Relaxed structures: Fm-3m Cs2ZrCl6(111) on P63mc InN(0001)A

1 cell of Cs2ZrCl6(111) on 4 of InN(0001)A, with [1-10] along [11-20]; the film is strained by −2.9% and −2.9% in the plane and +1.9% along its normal. The learned potential PET-MAD placed the film on the substrate, for up to three pairs of terminations. DFT then relaxed up to 6 Å on each side of the interface, with the rest of the substrate held and the rest of the film rigid, and the same atoms of each slab alone.

The interface (24 Cl, 8 Cs, 32 In, 32 N and 4 Zr atoms), relaxed in r2SCAN+rVV10:
100
Lattice="7.0808 0 0 -3.5404 6.1322 0 0 0 60.48" pbc="T T F"
In 5.3 1.017 6.977
N 5.31 1.019 9.168
N 1.77 1.018 9.383
N -0.001 4.084 9.378
N 3.542 4.084 9.383
In 0.01 2.048 9.845
In 3.529 2.047 9.849
In -1.77 5.106 9.79
In 1.77 5.094 9.847
N -0.009 2.038 12.046
N 3.55 2.038 12.049
N -1.771 5.11 12.032
N 1.77 5.12 12.048
In 1.77 1.017 12.665
In 5.311 1.021 12.697
In -0.004 4.089 12.666
In 3.544 4.089 12.666
N 1.77 1.022 14.854
N 5.311 1.022 14.854
N 0 4.088 14.854
N 3.54 4.088 14.854
In 0 2.044 15.548
In 3.54 2.044 15.548
In -1.77 5.11 15.548
In 1.77 5.11 15.548
N 0 2.044 17.716
N 3.54 2.044 17.716
N -1.77 5.11 17.716
N 1.77 5.11 17.716
In 1.77 1.022 18.41
In 5.311 1.022 18.41
In 0 4.088 18.41
In 3.54 4.088 18.41
N 1.77 1.022 20.577
N 5.311 1.022 20.577
N 0 4.088 20.577
N 3.54 4.088 20.577
In 0 2.044 21.271
In 3.54 2.044 21.271
In -1.77 5.11 21.271
In 1.77 5.11 21.271
N 0 2.044 23.439
N 3.54 2.044 23.439
N -1.77 5.11 23.439
N 1.77 5.11 23.439
In 1.77 1.022 24.133
In 5.311 1.022 24.133
In 0 4.088 24.133
In 3.54 4.088 24.133
N 1.772 1.034 26.311
N 5.312 1.022 26.267
N 0.011 4.082 26.311
N 3.531 4.081 26.311
In -1.77 5.11 26.902
In -0.034 2.023 27.019
In 3.577 2.023 27.021
In 1.771 5.151 27.019
N -1.77 5.11 29.143
N -0.037 2.022 29.181
N 3.586 2.019 29.182
N 1.771 5.155 29.18
In 1.773 1.067 29.542
In 0.038 4.067 29.542
In 3.503 4.064 29.541
Cs 5.314 1.021 31.449
Cl 1.776 1.004 32.384
Cl -0.003 4.09 32.378
Cl 3.557 4.092 32.381
Zr -1.762 5.103 33.837
Cl -1.758 3.086 35.214
Cl -3.5 6.103 35.227
Cl -0.018 6.105 35.22
Cs 1.782 3.055 35.366
Cs -1.755 5.094 38.292
Cl 0.066 2.037 38.392
Cl 3.522 2.065 38.396
Cl 1.768 5.051 38.394
Zr 1.785 3.053 39.839
Cl 1.802 1.056 41.285
Cl 0.045 4.033 41.284
Cl 3.505 4.066 41.285
Cs 5.325 1.007 41.387
Cs 1.785 3.05 44.36
Cl 7.063 0.021 44.464
Cl 5.309 3.007 44.463
Cl 0.066 6.125 44.46
Zr 5.325 1.009 45.907
Cl -0.035 2.022 47.353
Cl 3.585 1.989 47.353
Cl 1.802 5.144 47.353
Cs -1.756 5.096 47.455
Cs 5.327 1.01 50.403
Cl 1.783 0.959 50.562
Cl -0.032 4.1 50.564
Cl 3.598 4.095 50.566
Zr -1.756 5.099 52.029
Cl -1.755 3.086 53.445
Cl -3.505 6.105 53.436
Cl -0.011 6.109 53.437
Cs 1.789 3.054 53.486

The strained slab of Fm-3m Cs2ZrCl6(111) alone (24 Cl, 8 Cs and 4 Zr atoms), relaxed in r2SCAN+rVV10:
36
Lattice="7.0808 0 0 -3.5404 6.1322 0 0 0 34.56" pbc="T T F"
Cl 1.783 0.996 6.746
Cs 5.329 1.016 6.688
Cl -0.005 4.097 6.727
Cl 3.576 4.094 6.736
Zr -1.752 5.1 8.14
Cl -1.746 3.094 9.597
Cl -3.482 6.092 9.611
Cl -0.016 6.096 9.604
Cs 1.792 3.051 9.761
Cs -1.748 5.087 12.695
Cl 0.073 2.029 12.795
Cl 3.529 2.058 12.798
Cl 1.776 5.044 12.797
Zr 1.792 3.045 14.242
Cl 1.809 1.048 15.688
Cl 0.052 4.026 15.687
Cl 3.513 4.059 15.688
Cs 5.332 1 15.79
Cs 1.792 3.043 18.763
Cl 7.07 0.014 18.867
Cl 5.316 3 18.865
Cl 0.073 6.117 18.863
Zr 5.332 1.001 20.31
Cl -0.028 2.015 21.756
Cl 3.592 1.982 21.755
Cl 1.809 5.136 21.756
Cs -1.749 5.088 21.858
Cs 5.335 1.003 24.806
Cl 1.79 0.951 24.965
Cl -0.025 4.093 24.967
Cl 3.605 4.087 24.968
Zr -1.749 5.092 26.431
Cl -1.748 3.079 27.848
Cl -3.498 6.098 27.838
Cl -0.004 6.102 27.839
Cs 1.796 3.046 27.888

The interface (24 Cl, 8 Cs, 32 In, 32 N and 4 Zr atoms), relaxed in r2SCAN+rVV10:
100
Lattice="7.0808 0 0 -3.5404 6.1322 0 0 0 60.48" pbc="T T F"
N 3.545 2.076 7.457
N -1.799 5.09 7.461
N 1.802 5.083 7.464
In 3.544 4.084 8.04
In 1.969 0.907 8.077
In 5.117 0.903 8.075
In -0.001 4.304 8.076
N 1.759 1.03 10.233
N 5.324 1.029 10.231
N 0 4.071 10.233
N 3.54 4.085 10.261
In 0 2.042 10.93
In 3.541 2.064 10.914
In -1.789 5.098 10.912
In 1.789 5.098 10.912
N 0 2.044 13.08
N 3.54 2.044 13.08
N -1.77 5.11 13.08
N 1.77 5.11 13.08
In 1.77 1.022 13.774
In 5.311 1.022 13.774
In 0 4.088 13.774
In 3.54 4.088 13.774
N 1.77 1.022 15.941
N 5.311 1.022 15.941
N 0 4.088 15.941
N 3.54 4.088 15.941
In 0 2.044 16.635
In 3.54 2.044 16.635
In -1.77 5.11 16.635
In 1.77 5.11 16.635
N 0 2.044 18.803
N 3.54 2.044 18.803
N -1.77 5.11 18.803
N 1.77 5.11 18.803
In 1.77 1.022 19.497
In 5.311 1.022 19.497
In 0 4.088 19.497
In 3.54 4.088 19.497
N 1.77 1.022 21.664
N 5.311 1.022 21.664
N 0 4.088 21.664
N 3.54 4.088 21.664
In 0 2.044 22.358
In 3.54 2.044 22.358
In -1.77 5.11 22.358
In 1.77 5.11 22.358
N 3.541 2.046 24.507
N 0 2.096 24.537
N -1.727 5.087 24.537
N 1.727 5.087 24.537
In 1.752 1.014 25.14
In 5.328 1.014 25.141
In 3.54 4.111 25.14
In 0 4.09 25.418
N 1.784 1.033 27.286
N 5.297 1.033 27.287
N 3.54 4.075 27.286
In 3.54 2.047 27.652
N -0.001 4.091 27.74
In 0 1.88 28.225
In -1.915 5.197 28.222
In 1.914 5.197 28.224
N 0 0.002 29.359
Cl -1.715 3.063 31.784
Cl 1.763 3.064 31.777
Cl 0.025 6.077 31.784
Cs -3.513 6.111 32.135
Zr 0.026 4.067 33.213
Cl 0.029 2.109 34.74
Cl -1.668 5.044 34.743
Cl 1.723 5.045 34.74
Cs 3.568 2.023 34.858
Cs 0.029 4.068 37.793
Cl 1.851 1.011 37.893
Cl 5.306 1.04 37.896
Cl 3.553 4.025 37.895
Zr 3.569 2.027 39.34
Cl 3.586 0.03 40.786
Cl 1.829 3.008 40.785
Cl 5.29 3.04 40.786
Cs -3.512 6.114 40.888
Cs 3.57 2.024 43.861
Cl 0.012 1.981 43.963
Cl -1.774 5.128 43.965
Cl 1.851 5.099 43.961
Zr -3.512 6.115 45.408
Cl 1.749 0.996 46.854
Cl 5.37 0.963 46.853
Cl 3.586 4.118 46.854
Cs 0.029 4.07 46.956
Cs -3.509 6.116 49.904
Cl -1.698 3.069 50.066
Cl 1.752 3.074 50.065
Cl 0.027 6.065 50.062
Zr 0.028 4.073 51.529
Cl 0.029 2.061 52.946
Cl -1.721 5.079 52.936
Cl 1.773 5.083 52.937
Cs 3.573 2.028 52.986
